Relaxed surfaces of Pd4AlSi (Pnma)

Miller indices refer to the conventional cell with roughly a = 6.7 Å, b = 3.7 Å, c = 14.3 Å. A slab's termination, or an adsorbate's site, needn't be the most stable one. Unless it was free, the lattice is the bulk crystal's, which may come from another functional.

A (114) slab (20 Al, 80 Pd and 20 Si atoms), relaxed in r2SCAN:
120
Lattice="7.6333 0 0 -0.4098 19.1796 0 0 0 25.0996" pbc="T T F"
Al 7.263 16.696 7.238
Al 6.312 4.785 7.305
Si 5.384 12.101 7.418
Pd 1.184 18.61 7.437
Si 0.168 9.162 7.516
Pd 3.951 4.069 7.648
Pd 0.146 6.797 7.601
Pd 3.112 11.244 7.577
Pd 3.928 13.911 7.595
Pd 6.894 14.161 7.613
Pd 6.243 2.376 7.705
Pd 2.5 8.512 7.698
Pd 3.701 1.205 7.775
Pd 5.416 9.622 7.809
Pd 4.834 16.412 7.783
Pd 4.922 6.85 7.874
Si 0.719 1.456 8.241
Pd 0.955 3.965 8.181
Al 2.508 6.053 8.217
Pd -0.083 11.43 8.211
Al 1.583 13.351 8.244
Pd 1.882 15.977 8.329
Si 3.337 18.074 8.437
Pd 6.157 18.844 8.378
Si 3.496 9.74 9.475
Al 5.354 14.599 9.498
Al 4.702 2.703 9.606
Si 6.447 7.449 9.556
Pd 7.025 16.45 9.679
Pd 0.791 9.112 9.829
Pd 6.053 4.954 9.87
Pd 5.096 12.024 9.854
Pd 2.212 1.968 9.98
Pd 2.115 11.559 10.066
Pd 1.537 18.269 10.145
Pd 0.889 6.343 10.215
Pd 4.55 0.295 10.274
Pd 3.173 4.613 10.26
Pd 3.505 7.454 10.304
Pd 2.948 14.177 10.268
Pd 6.974 1.735 10.44
Pd 0.059 13.793 10.502
Pd 5.609 9.376 10.649
Al 0.741 3.904 10.656
Pd 4.331 16.673 10.662
Al 7.319 11.228 10.768
Si 1.487 15.911 10.797
Si 6.198 18.373 10.775
Si 4.58 5.234 12.001
Pd 6.352 6.947 11.962
Si 1.697 7.632 12.033
Al 3.614 12.327 11.962
Pd 5.265 14.221 11.953
Al 2.88 0.497 12.09
Pd 3.165 9.772 12.125
Pd 4.29 2.697 12.176
Pd -0.345 16.129 12.437
Pd 6.698 4.165 12.475
Pd 0.219 9.356 12.509
Pd 0.027 18.965 12.475
Pd 1.369 2.409 12.624
Pd 1.177 12.019 12.59
Pd 2.331 17.21 12.625
Pd 1.741 5.245 12.663
Pd 4.739 18.678 12.924
Al 6.559 1.698 13.009
Pd 5.865 11.602 12.975
Pd 3.765 7.153 13.147
Al 5.415 9.047 13.138
Si 7.332 13.742 13.066
Pd 2.677 14.428 13.137
Si 4.45 16.14 13.098
Si 2.831 3.001 14.325
Si -0.091 5.464 14.303
Al 1.711 10.146 14.332
Pd 4.699 4.702 14.438
Al 0.655 17.471 14.444
Pd 3.42 11.999 14.451
Pd 1.337 7.582 14.597
Pd 2.465 0.459 14.66
Pd 4.889 1.9 14.826
Pd 6.081 7.197 14.831
Pd 5.524 13.921 14.796
Pd 5.856 16.761 14.84
Pd 0.507 15.031 14.884
Pd 7.493 3.106 14.954
Pd 6.914 9.816 15.034
Pd 7.227 0.227 15.12
Pd 3.934 9.35 15.246
Pd 2.977 16.421 15.23
Pd 0.605 12.263 15.27
Pd 2.004 4.924 15.42
Si 2.582 13.926 15.543
Al 4.327 18.672 15.494
Al 3.676 6.775 15.602
Si 5.533 11.634 15.625
Pd 2.872 2.53 16.722
Si 5.692 3.3 16.663
Pd 7.147 5.398 16.77
Si 1.087 0.739 16.859
Al 7.446 8.023 16.856
Pd 1.479 9.944 16.889
Al 6.522 15.322 16.883
Pd 0.441 17.41 16.919
Pd 4.107 14.524 17.226
Pd 5.738 0.99 17.325
Pd 4.196 4.962 17.317
Pd 3.613 11.753 17.291
Pd 6.529 12.862 17.402
Pd 2.786 18.999 17.395
Pd 2.135 7.214 17.487
Pd 5.101 7.464 17.505
Pd 5.917 10.131 17.523
Pd 1.25 14.577 17.498
Pd 5.078 17.305 17.452
Si 1.229 12.212 17.584
Pd 0.212 2.765 17.662
Si 3.645 9.273 17.681
Al 2.718 16.589 17.795
Al 1.766 4.679 17.861

A (211) slab (20 Al, 80 Pd and 20 Si atoms), relaxed in r2SCAN:
120
Lattice="9.981 0 0 2.7622 14.3401 0 0 0 26.803" pbc="T T F"
Si 10.318 10.838 7.583
Pd 5.862 10.119 7.785
Pd 3.017 11.092 7.753
Pd 8.546 9.1 7.928
Si 5.055 12.278 7.859
Pd 8.197 11.892 7.972
Al 2.488 1.626 8.127
Pd 4.975 1.841 8.121
Pd 11.374 8.829 8.112
Al 3.899 8.604 8.178
Pd 10.896 13.024 8.247
Pd 3.49 14.005 8.501
Pd 7.798 1.641 8.631
Pd 10.403 2.771 8.765
Pd 9.95 6.679 8.899
Al 7.479 6.893 8.931
Pd 6.32 13.869 8.936
Al 8.865 14.158 9.021
Pd 5.421 5.558 9.174
Pd 2.841 6.642 9.418
Si 6.13 3.323 9.484
Pd 3.243 3.639 9.478
Pd 8.272 4.515 9.629
Si 7.4 10.313 9.651
Si 1.072 4.81 9.76
Si 2.397 12.073 9.858
Pd 5.631 8.459 10.038
Pd 3.08 9.779 10.245
Pd 10.38 10.697 10.177
Pd 5.385 11.481 10.325
Al 9.512 1.075 10.363
Al 11.114 8.191 10.55
Pd 2.069 1.32 10.581
Pd 8.534 8.492 10.597
Pd 8.066 12.385 10.704
Pd 4.994 1.185 10.939
Pd 10.577 13.539 10.997
Pd 7.518 2.369 11.265
Al 4.512 6.516 11.327
Pd 7.046 6.253 11.423
Pd 3.515 13.387 11.389
Al 6.076 13.665 11.534
Pd 10.253 3.291 11.63
Pd 5.243 4.051 11.692
Pd 2.512 5.057 11.737
Pd 9.972 6.226 11.797
Si 3.17 2.791 11.996
Si 4.593 9.921 12.087
Si 8.164 4.402 12.278
Si 9.591 11.548 12.397
Pd 2.826 8.125 12.519
Pd 7.494 10.28 12.553
Pd 10.245 9.277 12.693
Pd 2.481 11.071 12.716
Al 6.722 0.651 12.861
Pd 9.311 0.918 12.931
Al 8.276 7.763 13.013
Pd 5.681 8.098 12.99
Pd 5.225 11.925 13.175
Pd 2.204 0.781 13.407
Pd 7.777 13.13 13.396
Pd 4.756 1.986 13.627
Pd 4.3 5.813 13.813
Al 1.705 6.148 13.789
Pd 10.651 12.993 13.872
Al 3.259 13.26 13.942
Pd 7.5 2.84 14.087
Pd 9.717 4.634 14.11
Pd 2.487 3.631 14.25
Pd 7.155 5.786 14.284
Si 10.371 2.363 14.406
Si 11.798 9.509 14.525
Si 5.388 3.99 14.716
Si 6.811 11.12 14.807
Pd 9.99 7.684 15.006
Pd 7.469 8.854 15.066
Pd 4.738 9.86 15.111
Pd 9.709 10.619 15.173
Al 3.906 0.245 15.269
Pd 6.466 0.524 15.414
Pd 2.935 7.658 15.38
Al 5.469 7.394 15.476
Pd 2.463 11.542 15.538
Pd 9.385 0.372 15.806
Pd 4.987 12.726 15.864
Pd 1.915 1.526 16.099
Pd 1.447 5.419 16.206
Pd 7.912 12.591 16.222
Al 8.848 5.72 16.253
Al 10.45 12.836 16.44
Pd 4.596 2.43 16.478
Pd 9.582 3.214 16.626
Pd 6.901 4.132 16.558
Pd 4.35 5.452 16.765
Si 7.584 1.838 16.945
Si 8.909 9.101 17.043
Si 2.581 3.598 17.152
Pd 11.69 9.396 17.174
Pd 6.738 10.272 17.325
Si 3.851 10.587 17.319
Pd 7.14 7.269 17.385
Pd 4.56 8.352 17.629
Al 3.878 14.093 17.782
Pd 3.661 0.041 17.867
Al 2.502 7.018 17.872
Pd 10.012 7.232 17.904
Pd 9.559 11.14 18.038
Pd 12.164 12.27 18.172
Pd 9.253 14.246 18.302
Pd 9.066 0.887 18.556
Al 6.082 5.307 18.625
Pd 8.588 5.082 18.691
Pd 5.006 12.07 18.682
Al 7.493 12.285 18.676
Pd 1.784 2.019 18.831
Si 4.926 1.633 18.944
Pd 1.435 4.811 18.875
Pd 4.119 3.792 19.018
Pd 6.964 2.819 19.05
Si 9.644 3.073 19.22

A (213) slab (20 Al, 80 Pd and 20 Si atoms), relaxed in r2SCAN:
120
Lattice="9.981 0 0 -1.6945 15.9649 0 0 0 24.9595" pbc="T T F"
Pd 8.3 0.212 7.596
Pd 1.117 11.124 7.819
Pd 0.928 0.735 7.922
Al 2.492 2.701 7.857
Pd 4.932 2.959 7.945
Si 8.723 5.123 7.857
Pd 6.189 5.385 7.928
Pd 8.509 12.148 7.921
Al 6.55 10.655 8.014
Pd 0.969 6.265 8.146
Pd 8.168 7.391 8.09
Pd 4.053 10.887 8.077
Si 2.752 12.812 8.079
Pd 3.642 0.492 8.152
Pd 2.703 8.551 8.155
Al 0.233 8.739 8.236
Pd 7.723 2.929 8.345
Si 3.939 6.605 8.441
Si 8.005 14.397 8.37
Al 6.115 0.826 8.469
Pd 5.918 13.167 8.49
Pd 0.678 13.928 8.546
Pd 5.604 8.404 8.719
Pd 0.391 3.616 8.78
Pd 3.044 4.604 9.398
Pd 3.559 14.558 9.356
Pd 8.319 9.903 9.681
Al 9.416 1.541 9.789
Si -0.03 11.79 9.78
Si 5.942 3.809 9.85
Pd 2.103 1.84 10.238
Al 3.8 9.476 10.23
Pd 6.035 15.543 10.15
Pd 8.18 5.113 10.264
Pd 1.256 9.84 10.303
Pd -1.015 15.318 10.311
Pd 5.314 6.083 10.369
Pd -0.123 7.377 10.388
Al 7.298 7.595 10.425
Pd 5.765 11.013 10.381
Al 1.515 15.516 10.441
Si 0.933 5.278 10.486
Pd 3.12 11.991 10.553
Pd 4.949 1.421 10.705
Pd 2.765 7.206 10.788
Si 5.134 13.302 10.779
Pd 7.962 12.7 10.868
Pd 7.506 2.504 11.158
Pd 0.745 13.327 11.394
Pd 0.198 3.319 11.725
Pd 5.539 8.754 12.034
Si 3.199 2.611 12.119
Si 7.367 10.676 12.136
Pd 5.256 3.931 12.187
Pd 3.224 14.502 12.197
Al 6.722 0.436 12.316
Pd 9.322 0.662 12.313
Pd 2.498 4.856 12.329
Al 1.077 8.372 12.342
Pd 8.456 8.646 12.366
Pd 7.049 6.162 12.594
Al 4.447 6.436 12.618
Pd 3.026 9.952 12.63
Pd 6.183 14.146 12.647
Al -1.198 14.373 12.644
Pd 2.301 0.306 12.762
Si 8.139 4.133 12.823
Pd 0.268 10.878 12.773
Si 2.325 12.198 12.84
Pd -0.015 6.054 12.926
Pd 5.327 11.489 13.235
Pd 4.78 1.482 13.565
Pd 8 12.304 13.802
Pd 7.544 2.108 14.092
Si 0.39 1.506 14.181
Pd 2.759 7.602 14.171
Pd 0.576 13.388 14.255
Pd 2.405 2.818 14.407
Al 8.207 7.213 14.535
Si 4.591 9.53 14.473
Al 2.315 15.257 14.518
Pd -0.241 3.796 14.579
Pd 5.648 7.431 14.572
Pd 0.211 8.725 14.591
Pd 4.845 15.455 14.649
Pd 4.268 4.969 14.656
Al 1.724 5.332 14.73
Pd 7.325 9.696 14.695
Pd 3.421 12.968 14.721
Pd 7.776 15.23 14.809
Si -0.418 10.999 15.109
Si 5.555 3.018 15.18
Al 6.09 13.268 15.17
Pd 7.187 4.905 15.279
Pd 1.965 0.25 15.603
Pd 2.481 10.204 15.561
Pd -0.08 6.405 16.241
Pd 5.133 11.192 16.179
Pd 4.847 0.88 16.413
Pd 9.588 1.641 16.47
Si 1.585 8.204 16.518
Al -0.591 13.983 16.49
Si 7.5 0.412 16.59
Pd 7.783 11.879 16.614
Al 5.291 6.069 16.724
Pd 2.821 6.258 16.805
Pd 4.555 8.544 16.814
Pd 1.882 14.317 16.807
Si 2.773 1.997 16.881
Pd 1.471 3.922 16.883
Al 8.955 4.153 16.945
Pd 7.337 7.417 16.87
Pd 6.996 2.66 17.038
Pd -0.665 9.423 17.031
Pd 0.593 11.85 17.014
Pd 4.597 14.073 17.038
Pd 4.407 3.684 17.14
Si 6.783 9.685 17.103
Al 3.033 12.107 17.103
Pd 7.205 14.597 17.364

A (102) slab (12 Al, 48 Pd and 12 Si atoms), relaxed in r2SCAN:
72
Lattice="3.7128 0 0 0 19.427 0 0 0 29.0172" pbc="T T F"
Pd 2.785 6.308 7.353
Pd 2.785 17.092 7.819
Si 0.928 4.958 7.998
Pd 0.928 13.341 8.139
Si 2.785 14.805 8.156
Pd 2.785 0.561 8.537
Pd 0.928 2.716 8.674
Al 2.785 8.583 8.888
Pd 2.785 11.139 8.884
Al 0.928 18.408 8.899
Pd 0.928 6.972 9.295
Pd 2.785 4.735 9.649
Pd 0.928 15.868 9.658
Pd 2.785 13.663 10.23
Al 2.785 2.267 10.32
Pd 0.928 9.556 10.338
Al 0.928 12.023 10.36
Pd 2.785 17.849 10.552
Pd 0.928 0.53 11.044
Pd 0.928 3.586 11.438
Pd 2.785 7.555 11.359
Si 0.928 5.917 11.459
Si 2.785 15.691 11.494
Pd 2.785 11.178 12.004
Pd 0.928 13.997 12.225
Si 2.785 19.13 12.611
Si 0.928 9.481 12.678
Pd 0.928 17.482 12.712
Pd 2.785 2.016 12.832
Pd 2.785 5.106 13.128
Pd 0.928 7.227 13.483
Al 2.785 13.048 13.802
Pd 2.785 15.6 13.801
Al 0.928 3.451 13.927
Pd 2.785 9.273 14.233
Pd 0.928 11.401 14.191
Pd 0.928 0.995 14.784
Pd 2.785 18.295 14.826
Al 2.785 6.817 15.09
Pd 0.928 14.095 15.216
Al 0.928 16.647 15.215
Pd 2.785 3.042 15.534
Pd 0.928 5.162 15.889
Pd 0.928 8.252 16.185
Si 2.785 0.788 16.339
Pd 2.785 12.213 16.306
Si 0.928 10.565 16.406
Pd 2.785 15.699 16.792
Pd 0.928 18.517 17.014
Si 0.928 14.004 17.523
Si 2.785 4.351 17.558
Pd 2.785 6.682 17.579
Pd 0.928 2.713 17.658
Pd 2.785 9.738 17.973
Pd 0.928 11.847 18.465
Pd 2.785 0.712 18.679
Al 0.928 8.001 18.697
Al 2.785 17.672 18.657
Pd 0.928 16.033 18.787
Pd 0.928 5.533 19.368
Pd 2.785 13.827 19.359
Pd 2.785 3.296 19.722
Al 0.928 1.685 20.129
Al 2.785 11.287 20.119
Pd 0.928 18.556 20.133
Pd 2.785 7.552 20.343
Pd 0.928 9.707 20.48
Si 0.928 14.89 20.861
Pd 2.785 16.354 20.878
Si 2.785 5.31 21.019
Pd 0.928 12.603 21.198
Pd 0.928 3.96 21.664

A (210) slab (20 Al, 80 Pd and 20 Si atoms), relaxed in r2SCAN:
120
Lattice="9.981 0 0 0 14.1238 0 0 0 25.5666" pbc="T T F"
Pd 2.176 1.101 7.227
Pd 7.167 5.961 7.227
Al 9.659 0.916 7.264
Al 4.668 6.146 7.264
Si 4.557 9.882 7.62
Si 9.547 11.304 7.62
Pd 7.606 2.151 7.702
Pd 2.616 4.911 7.702
Pd 7.475 10.208 7.712
Pd 2.484 10.977 7.712
Pd 4.991 0.982 7.809
Pd 0.001 6.08 7.809
Pd 0.305 9.096 7.861
Pd 5.296 12.09 7.861
Pd 2.913 8.04 7.983
Pd 7.903 13.146 7.983
Pd 0.47 3.099 8.278
Pd 5.461 3.963 8.278
Si 3.327 2.758 8.379
Si 8.317 4.303 8.379
Al 8.272 7.83 8.43
Pd 5.731 8.071 8.416
Pd 0.74 13.115 8.416
Al 3.281 13.355 8.43
Al 6.737 0.756 9.576
Al 1.746 6.306 9.576
Si 1.813 9.695 9.625
Si 6.804 11.491 9.625
Pd 9.271 1.022 9.751
Pd 4.281 6.04 9.751
Pd 2.238 0.943 10.136
Pd 7.229 6.119 10.136
Pd 4.796 10.209 10.16
Pd 9.786 10.977 10.16
Pd 4.755 2.191 10.285
Pd 9.746 4.871 10.285
Pd 7.476 3.158 10.408
Pd 2.485 3.904 10.408
Pd 7.476 9.275 10.374
Pd 2.485 11.911 10.374
Pd 0.009 8.029 10.483
Pd 5 13.156 10.483
Si 0.425 2.683 10.917
Si 5.415 4.379 10.917
Pd 2.943 8.142 10.912
Pd 7.934 13.044 10.912
Al 5.509 7.854 11.001
Al 0.518 13.331 11.001
Al 3.97 0.769 12.126
Pd 6.558 1.046 12.141
Pd 1.568 6.016 12.141
Al 8.961 6.293 12.126
Si 9 9.731 12.186
Si 4.01 11.454 12.186
Pd 1.929 10.212 12.588
Pd 6.919 10.974 12.588
Pd 9.45 0.959 12.651
Pd 2.024 2.223 12.662
Pd 7.015 4.839 12.662
Pd 4.459 6.103 12.651
Pd 7.216 8.021 12.916
Pd 4.661 9.285 12.904
Pd 9.651 11.901 12.904
Pd 2.226 13.165 12.916
Pd 4.756 3.15 12.979
Pd 9.747 3.912 12.979
Si 7.666 2.669 13.381
Si 2.675 4.392 13.381
Al 2.715 7.831 13.44
Pd 0.127 8.107 13.426
Pd 5.117 13.078 13.426
Al 7.705 13.355 13.44
Al 1.176 0.792 14.566
Al 6.167 6.27 14.566
Si 6.26 9.745 14.65
Si 1.27 11.441 14.65
Pd 3.742 1.08 14.655
Pd 8.732 5.982 14.655
Pd 6.676 0.967 15.084
Pd 1.685 6.094 15.084
Pd 9.19 2.213 15.193
Pd 4.2 4.849 15.193
Pd 9.19 10.22 15.159
Pd 4.2 10.966 15.159
Pd 1.93 9.253 15.282
Pd 6.92 11.933 15.282
Pd 1.889 3.147 15.407
Pd 6.88 3.915 15.407
Pd 4.447 8.005 15.431
Pd 9.437 13.181 15.431
Pd 7.395 8.084 15.816
Pd 2.404 13.102 15.816
Si 4.872 2.633 15.942
Si 9.862 4.429 15.942
Al 9.929 7.818 15.991
Al 4.939 13.368 15.991
Al 8.394 0.768 17.137
Al 3.404 6.294 17.137
Pd 0.954 1.009 17.151
Pd 5.945 6.053 17.151
Si 3.358 9.82 17.188
Si 8.349 11.365 17.188
Pd 6.215 10.161 17.288
Pd 1.224 11.025 17.288
Pd 3.772 0.978 17.584
Pd 8.763 6.084 17.584
Pd 6.38 2.034 17.706
Pd 1.389 5.028 17.706
Pd 1.694 8.044 17.757
Pd 6.684 13.142 17.757
Si 2.128 2.82 17.946
Pd 9.191 3.147 17.854
Pd 4.201 3.915 17.854
Si 7.119 4.242 17.946
Pd 9.06 9.213 17.865
Pd 4.069 11.973 17.865
Al 7.007 7.978 18.303
Pd 4.509 8.163 18.34
Pd 9.499 13.023 18.34
Al 2.017 13.208 18.303

A (213) slab (20 Al, 80 Pd and 20 Si atoms), relaxed in r2SCAN:
120
Lattice="9.981 0 0 -1.6945 15.9649 0 0 0 25.5488" pbc="T T F"
Pd 8.886 7.22 7.267
Si 4.223 7.324 8.145
Pd 1.8 7.556 8.148
Pd 6.619 13.411 8.137
Al 7.919 5.004 8.152
Pd 6.088 3.013 8.333
Pd 0.437 5.178 8.277
Al 2.108 12.941 8.26
Pd -0.399 13.201 8.313
Pd 4.039 14.488 8.294
Pd 3.732 9.614 8.388
Pd 8.215 10.876 8.405
Si 8.263 15.109 8.386
Pd 9.004 2.771 8.453
Pd 6.585 8.531 8.496
Al 5.765 10.986 8.531
Al 1.602 3.064 8.663
Pd 1.419 15.465 8.698
Si 5.194 0.755 8.801
Pd 3.251 5.053 8.75
Si -0.648 8.878 8.784
Pd 7.9 0.23 8.939
Pd 1.143 10.677 8.936
Pd 5.875 5.943 9.177
Pd 0.799 0.929 9.617
Pd 3.88 12.184 9.947
Pd 8.573 6.759 10.001
Pd 3.383 2.009 10.097
Si 1.518 6.13 10.119
Si 5.529 14.086 10.135
Al 5.023 3.92 10.352
Al -0.622 11.795 10.432
Pd 7.611 4.101 10.524
Pd 3.734 7.432 10.558
Pd 0.878 8.412 10.586
Pd 6.782 12.124 10.598
Pd 1.333 13.35 10.602
Pd 6.218 1.647 10.737
Pd 5.406 9.676 10.701
Al 2.855 9.911 10.694
Al 8.755 1.84 10.795
Pd 0.492 3.792 10.914
Si 6.443 7.59 10.875
Pd -1.307 14.304 10.853
Si 0.714 15.675 10.962
Pd 8.31 9.534 11.069
Pd 3.552 14.996 11.178
Pd 3.039 4.887 11.539
Pd 6.293 15.614 11.787
Pd 5.78 5.598 12.157
Pd 1.126 11.08 12.265
Si 8.663 5.005 12.369
Pd 0.728 6.291 12.425
Si 2.898 12.95 12.361
Pd 0.503 0.817 12.464
Al 2.238 2.739 12.471
Pd 4.815 2.937 12.724
Pd 7.991 7.269 12.741
Al 6.584 10.654 12.675
Pd 4.011 10.948 12.675
Pd 3.472 0.533 12.825
Pd 8.582 12.166 12.808
Pd 2.581 8.487 12.874
Al 0.008 8.781 12.874
Al 6.049 0.73 13.078
Pd 7.784 2.653 13.084
Pd 5.864 13.144 13.124
Si 3.694 6.484 13.188
Si 7.91 14.43 13.18
Pd 5.466 8.355 13.284
Pd 0.812 13.836 13.392
Pd 0.299 3.821 13.761
Pd 3.553 14.548 14.01
Pd 3.04 4.439 14.371
Pd 8.263 9.901 14.48
Si 5.879 3.76 14.587
Pd 6.1 15.643 14.635
Pd 7.899 5.131 14.696
Si 0.149 11.844 14.674
Al 9.512 1.63 14.754
Pd 2.069 1.823 14.812
Pd 1.186 9.759 14.847
Pd 5.259 6.085 14.947
Al 3.737 9.523 14.855
Pd -0.19 7.311 14.951
Pd 5.714 11.023 14.962
Pd 2.858 12.003 14.991
Pd -1.019 15.334 15.024
Al 7.214 7.64 15.116
Al 1.569 15.514 15.197
Si 1.063 5.349 15.414
Si 5.074 13.305 15.43
Pd 4.903 1.461 15.452
Pd 8 12.676 15.547
Pd 2.712 7.251 15.602
Pd 7.488 2.54 15.932
Pd 0.717 13.492 16.371
Pd 0.387 3.24 16.61
Pd 5.449 8.758 16.613
Si 3.092 2.715 16.748
Si 7.24 10.557 16.765
Pd 3.341 14.382 16.799
Al 6.684 0.406 16.886
Pd 5.173 3.97 16.85
Al 0.827 8.449 17.017
Pd 9.264 0.699 17.096
Pd 8.358 8.559 17.143
Pd 0.007 10.903 17.053
Pd 2.198 0.457 17.216
Si 8.31 4.326 17.162
Pd 6.991 6.234 17.236
Pd 2.86 9.821 17.16
Pd 2.553 4.946 17.255
Al 4.484 6.494 17.289
Pd 6.155 14.256 17.272
Pd -0.027 6.023 17.412
Pd 4.792 11.879 17.4
Si 2.369 12.111 17.404
Al -1.327 14.431 17.397
Pd 7.687 12.215 18.282

A (115) slab (20 Al, 80 Pd and 20 Si atoms), relaxed in r2SCAN:
120
Lattice="7.6333 0 0 1.3961 21.5074 0 0 0 25.8213" pbc="T T F"
Al 1.492 19.932 7.325
Pd 1.661 0.257 7.648
Pd 6.678 19.344 7.801
Pd 3.828 1.835 8.173
Pd 6.268 3.03 8.199
Al 6.283 5.456 8.16
Pd 3.793 19.103 8.317
Pd 3.932 4.698 8.377
Pd 6.575 0.25 8.634
Si 5.195 21.009 8.628
Si 0.711 2.094 8.706
Pd 7.772 7.402 8.698
Pd 0.94 4.571 8.942
Si 7.789 9.746 8.867
Pd 4.924 7.435 8.978
Pd 2.493 9.114 8.984
Si 5.381 12.671 9.033
Pd 3.113 11.818 9.136
Al 7.202 17.243 9.13
Al 2.514 6.618 9.202
Pd 5.403 10.175 9.209
Pd 3.948 14.474 9.329
Pd 6.9 14.694 9.416
Pd 8.824 19.083 9.554
Pd 7.551 11.934 9.747
Pd 4.814 16.934 9.796
Al 1.592 13.83 9.924
Al 4.746 3.152 10.154
Pd 1.849 16.444 10.235
Pd 3.245 21.036 10.32
Pd 2.257 2.369 10.436
Pd 4.578 0.663 10.599
Si 3.289 18.5 10.631
Pd 6.169 19.345 10.612
Si 6.456 7.834 10.732
Pd 6.073 5.369 10.762
Pd 6.992 2.093 10.884
Si 3.487 10.138 10.9
Si 8.045 20.928 10.929
Pd 3.196 4.963 11.048
Pd 0.911 6.675 11.243
Pd 0.789 9.465 11.17
Al 5.39 14.929 11.346
Al 0.76 4.2 11.381
Pd 3.515 7.775 11.439
Pd 5.073 12.349 11.459
Pd 2.083 11.885 11.63
Pd 7.04 16.796 11.602
Pd 2.975 14.48 11.945
Pd 5.606 9.62 12.016
Al 7.31 11.478 12.253
Pd 7.679 14.064 12.306
Pd 1.416 18.678 12.289
Al 2.877 0.661 12.382
Si 1.491 16.172 12.642
Pd 4.114 19.66 12.575
Pd 4.31 2.863 12.699
Pd 4.39 16.858 12.697
Pd 1.807 21.455 12.706
Si 4.611 5.41 12.846
Si 6.224 18.544 12.975
Pd 1.395 2.499 13.115
Pd 6.445 7.096 13.124
Pd 6.525 21.091 13.122
Pd 6.721 4.294 13.247
Si 1.711 7.782 13.179
Al 6.562 1.786 13.439
Pd 1.786 5.276 13.533
Pd 3.156 9.89 13.515
Al 3.525 12.476 13.568
Pd 5.23 14.334 13.805
Pd 7.86 9.474 13.877
Pd 3.796 7.158 14.219
Pd 1.119 12.069 14.191
Pd 5.762 11.605 14.362
Pd 7.32 16.179 14.382
Al 2.442 19.754 14.44
Al 5.445 9.025 14.475
Pd 2.291 17.279 14.579
Pd 2.413 14.489 14.651
Pd 7.639 18.991 14.773
Pd 2.447 0.354 14.937
Si 2.79 3.025 14.893
Si 7.348 13.816 14.921
Si 4.379 16.12 15.089
Pd 4.762 18.585 15.059
Pd 4.862 1.783 15.222
Pd 4.666 4.608 15.209
Si 7.546 5.453 15.19
Pd 7.182 0.077 15.385
Pd 7.59 2.918 15.501
Pd 1.353 7.509 15.586
Al 6.089 20.802 15.667
Al 1.61 10.124 15.897
Pd 6.021 7.02 16.025
Pd 3.284 12.02 16.074
Pd 2.011 4.871 16.267
Pd 3.935 9.26 16.405
Pd 6.887 9.479 16.492
Pd 5.432 13.779 16.612
Al 8.321 17.336 16.62
Al 3.633 6.711 16.692
Pd 7.723 12.136 16.685
Si 5.454 11.283 16.788
Pd 8.342 14.84 16.837
Pd 5.911 16.519 16.844
Pd 2.262 19.383 16.879
Si 3.046 14.208 16.954
Si 1.095 0.352 17.115
Pd 3.063 16.552 17.124
Pd 2.864 2.196 17.187
Si 5.64 2.945 17.194
Pd 6.903 19.255 17.444
Pd 7.042 4.851 17.504
Pd 5.611 0.611 17.648
Pd 4.568 20.924 17.623
Al 4.553 18.498 17.661
Pd 4.157 4.61 18.02
Pd 0.145 2.189 18.173
Al 1.71 4.022 18.497

A (112) slab (16 Al, 64 Pd and 16 Si atoms), relaxed in r2SCAN:
96
Lattice="7.6333 0 0 3.6117 15.5427 0 0 0 26.6702" pbc="T T F"
Pd 5.249 12.822 7.445
Pd 7.137 14.846 7.395
Al 3.586 11.089 7.865
Pd 8.586 5.001 8.051
Si 4.478 14.869 8.175
Pd 10.15 13.523 8.309
Pd 6.135 3.393 8.371
Al 4.713 1.338 8.515
Pd 8.801 10.996 8.477
Pd 3.249 3.416 8.65
Si 7.42 12.834 8.634
Pd 3.199 8.871 8.989
Pd 7.881 8.549 9.129
Pd 2.245 0.852 9.225
Al 0.8 2.863 9.249
Pd 5.892 10.783 9.192
Si 1.705 6.774 9.357
Pd 7 0.693 9.549
Pd 6.714 6.045 9.805
Al 5.531 8.337 9.899
Pd 8.198 14.804 9.907
Si 4.789 4.467 10.031
Pd 5.598 13.605 10.138
Pd 3.408 11.689 10.268
Pd 3.847 6.576 10.417
Al 9.336 9.86 10.676
Si 10.207 13.852 10.741
Pd 1.749 4.716 10.789
Pd 4.31 2.11 11.031
Pd 6.763 3.544 11.042
Pd 8.319 12.206 11.118
Si 5.483 11.523 11.529
Pd 1.411 1.987 11.588
Pd 6.938 9.7 11.577
Al 6.533 15.522 11.602
Pd 9.022 7.472 11.762
Pd 4.041 9.432 11.9
Al 6.56 1.363 12.145
Pd 4.071 14.957 12.125
Pd 6.079 7.147 12.219
Si 7.554 5.366 12.33
Pd 4.586 4.694 12.456
Pd 8.779 14.783 12.648
Al 3.638 7.07 12.91
Pd 6.338 13.326 12.863
Si 2.816 3.125 13.029
Pd 3.644 12.27 12.977
Pd 9.256 10.254 13.121
Pd 1.989 5.289 13.549
Si 8.429 12.418 13.641
Pd 7.601 3.273 13.693
Pd 4.907 2.216 13.808
Al 7.607 8.473 13.761
Pd 2.466 0.76 14.022
Pd 6.659 10.849 14.214
Si 3.69 10.177 14.34
Pd 7.174 0.586 14.545
Pd 5.166 8.395 14.451
Al 4.685 14.179 14.525
Pd 7.204 6.111 14.77
Pd 2.223 8.07 14.908
Al 4.712 0.021 15.068
Si 5.762 4.02 15.142
Pd 4.307 5.843 15.094
Pd 9.834 13.556 15.082
Pd 2.926 3.337 15.552
Pd 4.482 11.999 15.628
Pd 6.935 13.432 15.639
Si 1.038 1.69 15.929
Pd 9.496 10.827 15.881
Al 1.909 5.682 15.994
Pd 7.398 8.966 16.253
Pd 7.837 3.853 16.402
Pd 5.647 1.937 16.532
Si 6.456 11.076 16.64
Pd 3.047 0.739 16.763
Al 5.714 7.206 16.771
Pd 4.531 9.498 16.865
Pd 4.245 14.85 17.121
Si 9.54 8.769 17.313
Al 10.445 12.68 17.421
Pd 9 14.691 17.445
Pd 5.353 4.76 17.479
Pd 3.364 6.994 17.541
Pd 8.046 6.672 17.681
Si 3.825 2.708 18.036
Pd 7.996 12.127 18.021
Pd 2.444 4.547 18.193
Al 6.532 14.205 18.155
Pd 5.11 12.15 18.299
Pd 1.095 2.02 18.361
Si 6.767 0.673 18.495
Pd 2.659 10.542 18.62
Al 7.659 4.454 18.805
Pd 5.996 2.721 19.225
Pd 4.108 0.697 19.275
